Relaxed structures from a DFT study of Sb on N's site at the I1 stacking fault on (0001) in AlN (P63mc)

They can include metastable forms and reference structures, such as a clean host or a free molecule. Learned potentials proposed many of the starting structures, and made any amorphous part.

A guest at one site (Al132N131Sb), relaxed in r2SCAN:
264
Lattice="9.3213 -5.3817 0 0 10.7633 0 -1.5536 0.8969 27.4203" pbc="T T T"
N 4.66 -2.689 1.87
N 7.77 -2.691 1.873
N 0.003 0.001 1.874
N 3.107 0.001 1.874
N 6.213 0.002 1.87
N 1.555 2.689 1.874
N 4.66 2.69 1.874
N 7.771 2.692 1.87
N 0.001 5.38 1.87
N 3.108 5.38 1.87
N 6.217 5.383 1.87
N 1.555 8.075 1.874
Al 7.77 -4.485 2.46
Al 3.108 -1.792 2.461
Al 6.214 -1.793 2.453
Al 1.555 0.897 2.465
Al 4.66 0.896 2.461
Al 7.769 0.898 2.453
Al 0.002 3.588 2.46
Al 3.107 3.588 2.461
Al 6.216 3.588 2.453
Al 1.555 6.278 2.453
Al 4.661 6.279 2.453
Al 0.001 8.972 2.461
N 6.215 -1.793 4.344
N 7.769 0.897 4.346
N 6.216 3.588 4.344
N 1.555 6.279 4.344
N 4.662 6.279 4.346
N 7.771 -4.487 4.357
N 3.109 -1.791 4.358
N 1.555 0.897 4.363
N 4.66 0.895 4.358
N 0.004 3.588 4.357
N 3.105 3.588 4.357
N 0 8.973 4.357
Al 4.666 -2.692 4.935
Al 7.765 -2.688 4.933
Al 6.219 -0.002 4.935
Al 4.665 2.693 4.933
Al 7.765 2.689 4.935
Al 0.001 5.387 4.935
Al 3.108 5.387 4.935
Al 6.211 5.38 4.935
Al 1.554 8.069 4.933
Al 0.002 0.001 4.951
Al 3.107 0.001 4.952
Al 1.554 2.69 4.951
N 4.668 -2.694 6.827
N 7.761 -2.686 6.821
N 6.222 -0.003 6.827
N 4.669 2.696 6.821
N 7.762 2.687 6.827
N 0.001 5.39 6.827
N 3.108 5.39 6.827
N 6.209 5.378 6.827
N 1.554 8.064 6.821
N 0.003 0.002 6.859
N 3.106 0.002 6.859
N 1.554 2.689 6.859
Al 7.75 -4.475 7.406
Al 6.213 -1.792 7.428
Al 4.68 0.907 7.407
Al 7.769 0.897 7.428
Al -0.016 3.6 7.406
Al 3.125 3.6 7.406
Al 6.217 3.59 7.428
Al 1.554 6.276 7.428
Al 4.662 6.279 7.428
Al 0 8.949 7.406
Al 3.109 8.949 7.407
Al 1.554 0.897 7.452
N 6.21 -1.791 9.326
N 4.695 0.913 9.289
N 7.769 0.897 9.325
N -0.029 3.609 9.289
N 3.138 3.609 9.289
N 6.22 3.591 9.326
N 1.554 6.273 9.326
N 4.662 6.279 9.325
N 7.736 6.295 9.289
N -0.002 8.934 9.289
N 3.111 8.934 9.289
N 1.554 0.897 9.408
Al 3.189 -0.046 9.829
Al 1.555 2.785 9.829
Al -0.08 10.717 9.829
Al 7.763 -2.687 9.92
Al 6.224 0 9.926
Al 4.667 2.694 9.92
Al 7.764 2.684 9.926
Al -0.003 5.39 9.926
Al 3.112 5.39 9.926
Al 6.206 5.382 9.926
Al 1.554 8.067 9.92
Al 4.666 8.065 9.926
N 3.193 -0.049 11.689
N 1.555 2.79 11.689
N -0.084 10.714 11.689
N 4.669 -2.696 11.823
N 7.773 -2.693 11.825
N 6.224 -0.003 11.823
Al 1.555 0.897 11.791
N 4.657 2.689 11.825
N 7.761 2.686 11.823
N 0 5.392 11.823
N 3.109 5.392 11.823
N 6.206 5.378 11.823
N 1.554 8.078 11.825
Al 3.112 -1.796 12.423
Al 6.216 -1.794 12.428
Al 4.666 0.895 12.423
Al 7.769 0.897 12.419
Al 0.001 3.593 12.423
Al 3.108 3.593 12.423
Al 6.215 3.588 12.428
Al 1.554 6.279 12.428
Al 4.662 6.279 12.419
Al 7.765 6.276 12.423
Al -0.004 8.968 12.423
Sb 1.554 0.897 14.195
N 7.769 0.897 14.327
N 4.662 6.279 14.327
N 6.198 -1.783 14.351
N 4.792 0.904 14.351
N 6.232 3.598 14.351
N -0.07 3.697 14.351
N 3.179 3.697 14.351
N 1.554 6.259 14.351
N 7.639 6.286 14.351
N -0.058 8.854 14.351
N 3.167 8.854 14.351
Al 4.646 -0.887 14.968
Al 7.712 -0.839 14.958
Al 6.293 1.815 14.958
Al 1.554 4.467 14.968
Al 4.719 4.542 14.958
Al 7.784 4.494 14.968
Al -0.02 7.098 14.958
Al 3.129 7.098 14.958
Al 6.137 7.197 14.958
Al -0.34 1.991 15.081
Al 3.448 1.991 15.081
Al 1.554 9.474 15.081
N 4.655 -0.893 16.875
N 7.753 -0.884 16.867
N -0.076 1.839 16.943
N 3.185 1.839 16.943
N 6.234 1.802 16.867
N 1.554 4.477 16.875
N 4.678 4.498 16.867
N 7.776 4.489 16.875
N -0.002 7.156 16.867
N 3.111 7.156 16.867
N 6.196 7.184 16.867
N 1.554 9.778 16.943
Al 1.554 0.897 17.355
Al 6.21 -1.79 17.465
Al 4.696 0.892 17.498
Al 7.769 0.897 17.475
Al -0.012 3.621 17.498
Al 3.121 3.621 17.498
Al 6.22 3.591 17.465
Al 1.554 6.273 17.465
Al 4.662 6.279 17.475
Al 7.734 6.274 17.498
Al -0.021 8.943 17.498
Al 3.13 8.943 17.498
N 1.555 0.897 19.305
N 3.123 -1.803 19.383
N 6.218 -1.795 19.364
N 4.677 0.889 19.383
N 7.769 0.897 19.369
N 0 3.606 19.383
N 3.109 3.606 19.383
N 6.212 3.586 19.364
N 1.554 6.283 19.364
N 4.662 6.279 19.369
N 7.753 6.271 19.383
N -0.014 8.961 19.383
Al 1.554 -0.89 19.925
Al 0.007 1.791 19.924
Al 3.102 1.791 19.925
Al 6.211 -3.585 19.964
Al 4.669 -0.901 19.967
Al 7.764 -0.894 19.964
Al 6.219 1.797 19.964
Al 1.554 4.494 19.967
Al 4.666 4.488 19.964
Al 7.761 4.481 19.967
Al 0.001 7.171 19.964
Al 3.108 7.171 19.964
N 1.554 -0.894 21.831
N 0.003 1.793 21.831
N 3.106 1.793 21.831
N 6.213 -3.585 21.856
N 4.664 -0.898 21.857
N 7.765 -0.896 21.856
N 6.218 1.797 21.856
N 1.554 4.488 21.857
N 4.665 4.486 21.856
N 7.766 4.484 21.857
N 0.002 7.173 21.856
N 3.107 7.173 21.856
Al 7.772 -4.482 22.43
Al 3.105 -1.792 22.431
Al 6.214 -1.793 22.445
Al 1.554 0.897 22.425
Al 4.658 0.9 22.431
Al 7.769 0.897 22.443
Al 0.001 3.584 22.431
Al 3.108 3.584 22.431
Al 6.216 3.589 22.445
Al 1.554 6.278 22.445
Al 4.662 6.279 22.443
Al 0.004 8.972 22.431
N 7.77 -4.483 24.327
N 3.106 -1.793 24.328
N 6.215 -1.793 24.336
N 1.554 0.898 24.323
N 4.66 0.899 24.328
N 7.769 0.897 24.336
N 0.001 3.586 24.327
N 3.108 3.586 24.327
N 6.215 3.589 24.337
N 1.554 6.279 24.337
N 4.662 6.279 24.336
N 0.003 8.971 24.327
Al 6.217 -3.588 24.918
Al 1.554 -0.895 24.915
Al 4.66 -0.895 24.915
Al 7.77 -0.898 24.918
Al 0.002 1.794 24.915
Al 3.106 1.794 24.915
Al 6.214 1.794 24.918
Al 1.554 4.483 24.915
Al 4.66 4.484 24.919
Al 7.771 4.487 24.915
Al 0.001 7.178 24.919
Al 3.108 7.178 24.918
N 6.217 -3.588 26.812
N 1.554 -0.895 26.81
N 4.661 -0.896 26.811
N 7.77 -0.898 26.812
N 0.002 1.794 26.81
N 3.106 1.794 26.81
N 6.214 1.794 26.812
N 1.554 4.484 26.81
N 4.66 4.485 26.813
N 7.77 4.486 26.81
N 0.001 7.178 26.813
N 3.108 7.177 26.812
Al 3.107 -1.792 27.397
Al 6.216 -1.794 27.397
Al -1.551 0.898 27.399
Al 1.554 0.898 27.399
Al 4.66 0.898 27.397
Al 0.001 3.587 27.399
Al 3.107 3.587 27.398
Al 6.216 3.589 27.396
Al -1.553 6.278 27.396
Al 1.555 6.278 27.396
Al 4.662 6.28 27.396
Al 0.001 8.972 27.398

A guest at one site (Al132N131Sb), relaxed in r2SCAN:
264
Lattice="9.3213 -5.3817 0 0 10.7633 0 -1.5536 0.8969 27.4203" pbc="T T T"
N 4.661 -2.691 1.855
N 7.769 -2.689 1.865
N 0.003 0 1.865
N 3.105 0 1.866
N 6.215 0 1.853
N 1.554 2.691 1.872
N 4.66 2.693 1.866
N 7.768 2.691 1.855
N -0.001 5.38 1.865
N 3.109 5.379 1.865
N 6.214 5.381 1.853
N 1.554 8.073 1.853
Al 6.211 -1.791 2.445
Al 4.664 0.895 2.442
Al 7.763 0.899 2.445
Al 6.218 3.591 2.445
Al 1.554 6.282 2.441
Al 4.665 6.28 2.445
Al 7.765 6.277 2.441
Al 0.001 8.965 2.445
Al 3.107 8.965 2.445
Al 1.554 0.897 2.458
Al 0.001 3.588 2.458
Al 3.107 3.588 2.458
N 6.207 -1.789 4.336
N 4.667 0.893 4.329
N 7.76 0.901 4.336
N 6.221 3.593 4.336
N 1.554 6.286 4.329
N 4.668 6.282 4.336
N 7.761 6.275 4.329
N 0.001 8.961 4.336
N 3.107 8.961 4.336
N 1.554 0.898 4.363
N 0.001 3.588 4.363
N 3.107 3.588 4.363
Al 4.661 -2.691 4.937
Al 7.75 -2.699 4.915
Al 3.124 -0.011 4.915
Al 6.215 0 4.938
Al 4.679 2.682 4.915
Al 7.768 2.691 4.937
Al -0.001 5.402 4.915
Al 3.109 5.402 4.915
Al 6.214 5.382 4.938
Al 1.554 8.073 4.938
Al -0.016 10.752 4.915
Al 1.554 2.691 4.95
N 4.661 -2.691 6.832
N 7.736 -2.705 6.797
N 3.136 -0.021 6.797
N 6.215 0 6.837
N 4.693 2.677 6.797
N 7.768 2.691 6.832
N -0.004 5.417 6.797
N 3.111 5.417 6.797
N 6.214 5.382 6.837
N 1.554 8.073 6.837
N -0.028 10.743 6.798
N 1.554 2.691 6.89
Al 1.554 0.815 7.331
Al -0.071 3.629 7.331
Al 3.178 3.629 7.331
Al 7.769 -4.484 7.432
Al 6.205 -1.792 7.432
Al 4.66 0.898 7.432
Al 7.762 0.904 7.432
Al 6.224 3.59 7.432
Al 1.554 6.278 7.432
Al 4.667 6.286 7.432
Al -0.003 8.961 7.432
Al 3.11 8.961 7.432
N 1.554 0.806 9.187
N -0.079 3.634 9.187
N 3.186 3.634 9.187
N 7.789 -4.472 9.343
N 6.201 -1.783 9.329
N 4.64 0.909 9.343
N 7.753 0.903 9.329
Al 1.554 2.691 9.344
N 6.227 3.598 9.329
N 1.554 6.255 9.344
N 4.676 6.285 9.329
N 0.003 8.953 9.329
N 3.105 8.953 9.329
Al 4.661 -2.691 9.926
Al 7.767 -2.667 9.929
Al 0.02 -0.012 9.929
Al 3.088 -0.012 9.929
Al 6.199 0.009 9.93
Al 4.662 2.714 9.929
Al 7.768 2.691 9.926
Al -0.021 5.371 9.929
Al 3.128 5.371 9.929
Al 6.23 5.391 9.93
Al 1.554 8.055 9.93
N 4.661 -2.69 11.828
N 7.643 -2.659 11.846
N 3.143 -0.123 11.846
N 6.18 0.02 11.838
Sb 1.554 2.691 11.752
N 4.785 2.722 11.846
N 7.768 2.691 11.828
N 6.249 5.402 11.838
N -0.089 5.474 11.846
N 3.197 5.474 11.846
N 1.554 8.033 11.838
N -0.035 10.64 11.846
Al 7.803 -4.464 12.429
Al 6.134 -1.757 12.441
Al 4.626 0.917 12.429
Al 7.696 0.949 12.441
Al 6.295 3.624 12.441
Al 1.554 6.239 12.429
Al 4.732 6.33 12.441
Al -0.009 8.882 12.441
Al 3.116 8.882 12.441
Al 1.554 0.503 12.614
Al -0.341 3.785 12.614
Al 3.449 3.785 12.615
N 7.785 -4.475 14.351
N 6.191 -1.772 14.365
N 4.645 0.906 14.351
N 7.738 0.906 14.365
N 6.238 3.61 14.365
N 1.554 6.259 14.351
N 4.692 6.287 14.365
N 0.008 8.938 14.365
N 3.1 8.938 14.365
N 1.554 0.809 14.484
N -0.076 3.632 14.484
N 3.183 3.631 14.484
Al 6.234 -3.568 14.967
Al 4.634 -0.891 14.967
Al 7.704 -0.86 15.045
Al 0.002 1.795 14.977
Al 3.106 1.795 14.977
Al 6.196 1.813 14.967
Al 1.554 4.483 14.977
Al 4.726 4.522 15.045
Al 7.795 4.491 14.967
Al -0.007 7.149 14.967
Al 3.115 7.149 14.967
Al 1.554 9.792 15.045
N 6.222 -3.579 16.868
N 4.649 -0.895 16.868
N 7.74 -0.881 16.917
N 0 1.794 16.877
N 3.108 1.794 16.877
N 6.207 1.803 16.868
N 1.554 4.485 16.877
N 4.689 4.501 16.917
N 7.78 4.486 16.868
N -0.004 7.164 16.868
N 3.112 7.164 16.868
N 1.554 9.834 16.917
Al 7.772 -4.483 17.464
Al 6.199 -1.792 17.477
Al 1.554 0.889 17.454
Al 4.657 0.899 17.464
Al 7.758 0.909 17.477
Al -0.006 3.591 17.454
Al 3.114 3.591 17.454
Al 6.231 3.59 17.477
Al 1.554 6.273 17.464
Al 4.671 6.291 17.477
Al -0.005 8.954 17.477
Al 3.113 8.954 17.477
N 6.208 -1.795 19.367
N 1.554 0.895 19.354
N 4.663 0.896 19.359
N 7.766 0.903 19.367
N -0.001 3.589 19.354
N 3.109 3.589 19.354
N 6.221 3.586 19.367
N 1.554 6.28 19.359
N 4.663 6.285 19.367
N 7.767 6.277 19.359
N -0.004 8.964 19.367
N 3.112 8.964 19.367
Al 7.767 -0.897 19.942
Al 0.002 1.795 19.941
Al 3.106 1.794 19.941
Al 1.554 4.483 19.941
Al 4.662 4.485 19.943
Al 1.554 9.865 19.943
Al 6.216 -3.587 19.954
Al 4.66 -0.896 19.955
Al 6.213 1.794 19.955
Al 7.77 4.486 19.955
Al 0.001 7.173 19.954
Al 3.107 7.173 19.955
N 6.216 -3.588 21.846
N 1.554 -0.897 21.839
N 4.66 -0.896 21.846
N 7.768 -0.897 21.838
N 0.001 1.794 21.837
N 3.107 1.794 21.837
N 6.213 1.794 21.846
N 1.554 4.484 21.837
N 4.661 4.485 21.839
N 7.769 4.486 21.846
N 0.001 7.174 21.846
N 3.107 7.174 21.846
Al 7.77 -4.483 22.43
Al 3.106 -1.794 22.429
Al 6.216 -1.793 22.429
Al 1.554 0.897 22.424
Al 4.659 0.898 22.43
Al 7.768 0.895 22.429
Al 0 3.588 22.425
Al 3.107 3.588 22.424
Al 6.214 3.589 22.429
Al 1.554 6.276 22.43
Al 4.662 6.278 22.429
Al 0.002 8.969 22.429
N 7.769 -4.484 24.323
N 3.107 -1.794 24.322
N 6.216 -1.794 24.322
N 1.553 0.898 24.319
N 4.66 0.898 24.323
N 7.768 0.896 24.322
N 0 3.588 24.32
N 3.107 3.588 24.319
N 6.214 3.588 24.322
N 1.553 6.277 24.323
N 4.662 6.278 24.323
N 0.001 8.969 24.323
Al 6.216 -3.587 24.909
Al 1.554 -0.896 24.907
Al 4.661 -0.897 24.907
Al 7.769 -0.898 24.91
Al 0.001 1.795 24.909
Al 3.106 1.795 24.908
Al 6.215 1.794 24.907
Al 1.553 4.483 24.909
Al 4.66 4.484 24.907
Al 7.768 4.485 24.907
Al 0 7.174 24.909
Al 3.107 7.175 24.907
N 6.216 -3.587 26.803
N 1.554 -0.895 26.8
N 4.662 -0.898 26.8
N 7.769 -0.898 26.804
N 0.001 1.795 26.804
N 3.106 1.795 26.803
N 6.216 1.793 26.8
N 1.553 4.484 26.804
N 4.659 4.483 26.8
N 7.768 4.486 26.8
N 0 7.174 26.803
N 3.106 7.175 26.8
Al 3.107 -1.794 27.384
Al 6.215 -1.793 27.39
Al -1.552 0.897 27.39
Al 1.553 0.897 27.39
Al 4.661 0.897 27.383
Al 7.767 0.896 27.39
Al 0 3.588 27.394
Al 3.106 3.589 27.39
Al 6.214 3.588 27.384
Al 1.554 6.277 27.39
Al 4.66 6.278 27.383
Al 0 8.97 27.383

A guest at one site (Al132N131Sb), relaxed in r2SCAN:
264
Lattice="9.3213 -5.3817 0 0 10.7633 0 -1.5536 0.8969 27.4203" pbc="T T T"
N 7.769 -2.693 1.887
N 0 0 1.886
N 3.106 -0.001 1.885
N 6.213 -0.001 1.888
N 1.553 2.689 1.886
N 4.659 2.689 1.885
N 7.768 2.69 1.888
N -0.001 5.379 1.888
N 3.107 5.379 1.888
N 6.215 5.381 1.888
N 1.553 8.072 1.885
N 4.659 8.072 1.888
Al 7.768 -4.486 2.475
Al 3.106 -1.794 2.473
Al 6.214 -1.795 2.472
Al 1.553 0.896 2.475
Al 4.659 0.896 2.473
Al 7.768 0.896 2.473
Al 0 3.586 2.475
Al 3.106 3.586 2.473
Al 6.213 3.587 2.472
Al 1.553 6.278 2.472
Al 4.66 6.277 2.473
Al 0 8.969 2.473
N 3.107 -1.794 4.365
N 6.215 -1.796 4.365
N 1.553 0.896 4.369
N 4.66 0.895 4.365
N 7.768 0.896 4.365
N 0 3.587 4.369
N 3.106 3.586 4.365
N 6.213 3.587 4.364
N 1.553 6.278 4.364
N 4.66 6.277 4.365
N 7.768 6.277 4.369
N 0 8.969 4.365
Al 7.767 -2.692 4.955
Al 3.108 -0.002 4.954
Al 6.214 -0.001 4.95
Al 1.554 2.69 4.955
Al 4.66 2.689 4.951
Al 7.767 2.69 4.95
Al 0 5.382 4.954
Al 3.106 5.38 4.95
Al 6.213 5.38 4.954
Al 1.553 8.072 4.951
Al 4.661 8.071 4.95
Al 0 10.762 4.955
N 7.766 -2.692 6.849
N 3.11 -0.003 6.848
N 6.215 -0.001 6.841
N 1.554 2.69 6.849
N 4.66 2.689 6.841
N 7.767 2.691 6.841
N 0 5.384 6.848
N 3.106 5.38 6.841
N 6.211 5.379 6.848
N 1.554 8.072 6.841
N 4.661 8.071 6.841
N 0 10.761 6.849
Al 6.21 -1.793 7.432
Al 1.556 0.894 7.431
Al 4.665 0.897 7.432
Al 7.764 0.899 7.431
Al 0 3.59 7.431
Al 3.111 3.589 7.432
Al 6.213 3.582 7.431
Al 1.557 6.281 7.431
Al 4.656 6.279 7.431
Al 7.765 6.276 7.431
Al 0 8.964 7.432
Al 3.108 8.963 7.432
N 6.208 -1.792 9.325
N 1.56 0.892 9.325
N 4.67 0.898 9.323
N 7.761 0.903 9.323
N 0 3.595 9.325
N 3.112 3.59 9.325
N 6.211 3.577 9.323
N 1.56 6.285 9.323
N 4.65 6.279 9.323
N 7.76 6.273 9.325
N 0 8.962 9.325
N 3.11 8.959 9.323
Al 7.762 -2.689 9.896
Al 3.126 -0.012 9.894
Al 6.218 -0.001 9.926
Al 1.559 2.693 9.897
Al 4.658 2.686 9.926
Al 7.765 2.693 9.926
Al 0 5.403 9.893
Al 3.103 5.381 9.926
Al 6.195 5.369 9.893
Al 1.555 8.075 9.926
Al 4.662 8.068 9.926
Al 0 10.755 9.897
N 7.767 -2.692 11.786
N 3.148 -0.025 11.774
N 6.228 -0.006 11.826
N 1.553 2.69 11.786
N 4.649 2.68 11.826
N 7.764 2.704 11.826
N 0 5.428 11.774
N 3.093 5.376 11.826
N 6.173 5.357 11.774
N 1.556 8.086 11.826
N 4.671 8.061 11.826
N 0 10.762 11.786
Al 1.6 0.869 12.306
Al 0 3.64 12.306
Al 7.721 6.25 12.306
Al 3.122 -1.798 12.416
Al 6.226 -1.802 12.424
Al 4.67 0.884 12.416
Al 7.773 0.91 12.416
Al 3.095 3.58 12.424
Al 6.199 3.584 12.416
Al 1.548 6.292 12.416
Al 4.651 6.265 12.416
Al 0 8.982 12.424
N 1.616 0.859 14.183
N 0 3.659 14.183
N 7.704 6.241 14.183
N 3.126 -1.797 14.328
N 6.235 -1.808 14.348
N 4.672 0.879 14.328
N 7.776 0.914 14.328
N 3.085 3.574 14.348
N 6.194 3.585 14.328
N 1.545 6.295 14.328
N 4.649 6.261 14.328
N 0 8.993 14.348
Al 0 1.793 14.454
Al 1.573 -0.887 14.933
Al 4.679 -0.909 14.948
Al 7.787 -0.886 14.933
Al 3.107 1.77 14.933
Al 6.214 1.793 14.929
Al 1.534 4.495 14.933
Al 4.641 4.473 14.948
Al 7.747 4.495 14.933
Al 0 7.196 14.948
Al 3.107 7.174 14.929
Al 6.213 7.151 14.933
Sb 0 1.793 16.82
N 6.214 1.793 16.828
N 3.107 7.174 16.828
N 4.693 -0.917 16.86
N 7.729 -0.775 16.852
N 3.233 1.764 16.852
N 7.68 4.389 16.852
N 4.627 4.464 16.86
N 1.592 4.607 16.852
N 6.088 7.146 16.852
N 0 7.212 16.86
N 1.641 9.77 16.852
Al 6.25 -1.816 17.451
Al 4.744 0.867 17.451
Al 7.75 0.983 17.451
Al 6.147 3.528 17.451
Al 3.071 3.566 17.451
Al 4.576 6.248 17.451
Al 1.57 6.365 17.451
Al 3.174 8.91 17.451
Al 0 9.01 17.451
Al 1.915 0.687 17.617
Al 0 4.004 17.617
Al 7.405 6.068 17.617
N 6.226 -1.802 19.366
N 4.68 0.887 19.361
N 7.765 0.917 19.361
N 3.095 3.58 19.366
N 6.197 3.574 19.361
N 1.556 6.299 19.361
N 4.641 6.269 19.361
N 0 8.982 19.366
N 3.124 8.955 19.361
N 1.637 0.847 19.47
N 0 3.683 19.47
N 7.684 6.229 19.47
Al 0 1.793 19.874
Al 4.669 -0.903 19.958
Al 7.74 -0.867 20.006
Al 3.147 1.8 20.006
Al 6.214 1.793 19.971
Al 7.754 4.444 20.006
Al 1.58 4.515 20.006
Al 4.652 4.479 19.958
Al 0 7.184 19.958
Al 3.107 7.174 19.971
Al 6.173 7.182 20.006
Al 1.567 9.826 20.006
N 0 1.793 21.814
N 4.658 -0.897 21.858
N 7.749 -0.887 21.887
N 3.125 1.803 21.887
N 6.214 1.793 21.865
N 1.571 4.495 21.887
N 4.663 4.485 21.858
N 7.767 4.462 21.887
N 0 7.171 21.858
N 3.107 7.174 21.865
N 6.195 7.184 21.887
N 1.554 9.844 21.887
Al 7.771 -4.484 22.426
Al 1.55 0.898 22.426
Al 0 3.583 22.426
Al 6.204 -1.79 22.471
Al 4.667 0.892 22.464
Al 7.767 0.903 22.464
Al 3.116 3.592 22.471
Al 6.208 3.583 22.464
Al 1.553 6.285 22.464
Al 4.654 6.274 22.464
Al 0 8.957 22.471
Al 3.113 8.965 22.464
N 7.769 -4.485 24.331
N 1.552 0.897 24.331
N 0 3.585 24.331
N 3.112 -1.796 24.354
N 6.211 -1.793 24.357
N 4.664 0.892 24.354
N 7.769 0.9 24.354
N 3.11 3.588 24.358
N 6.209 3.585 24.354
N 1.552 6.282 24.354
N 4.657 6.274 24.354
N 0 8.965 24.358
Al 1.554 -0.895 24.93
Al 4.661 -0.899 24.946
Al 7.771 -0.899 24.93
Al 0 1.793 24.923
Al 3.104 1.79 24.93
Al 6.214 1.793 24.943
Al 1.55 4.483 24.93
Al 4.66 4.483 24.946
Al 7.766 4.487 24.93
Al 0 7.175 24.946
Al 3.107 7.174 24.943
Al 6.216 7.172 24.93
N 1.554 -0.896 26.825
N 4.66 -0.898 26.835
N 7.769 -0.899 26.825
N -0.001 1.793 26.82
N 3.106 1.791 26.825
N 6.214 1.793 26.833
N 1.551 4.483 26.825
N 4.66 4.484 26.834
N 7.767 4.485 26.825
N 0 7.174 26.834
N 3.107 7.174 26.833
N 6.215 7.173 26.825
Al 6.216 -1.796 27.413
Al -1.553 0.897 27.413
Al 1.552 0.897 27.412
Al 4.659 0.897 27.416
Al -0.001 3.585 27.413
Al 3.105 3.585 27.413
Al 6.215 3.588 27.416
Al -1.554 6.275 27.417
Al 1.553 6.276 27.416
Al 4.662 6.278 27.417
Al 0 8.971 27.413
Al 3.105 8.969 27.416
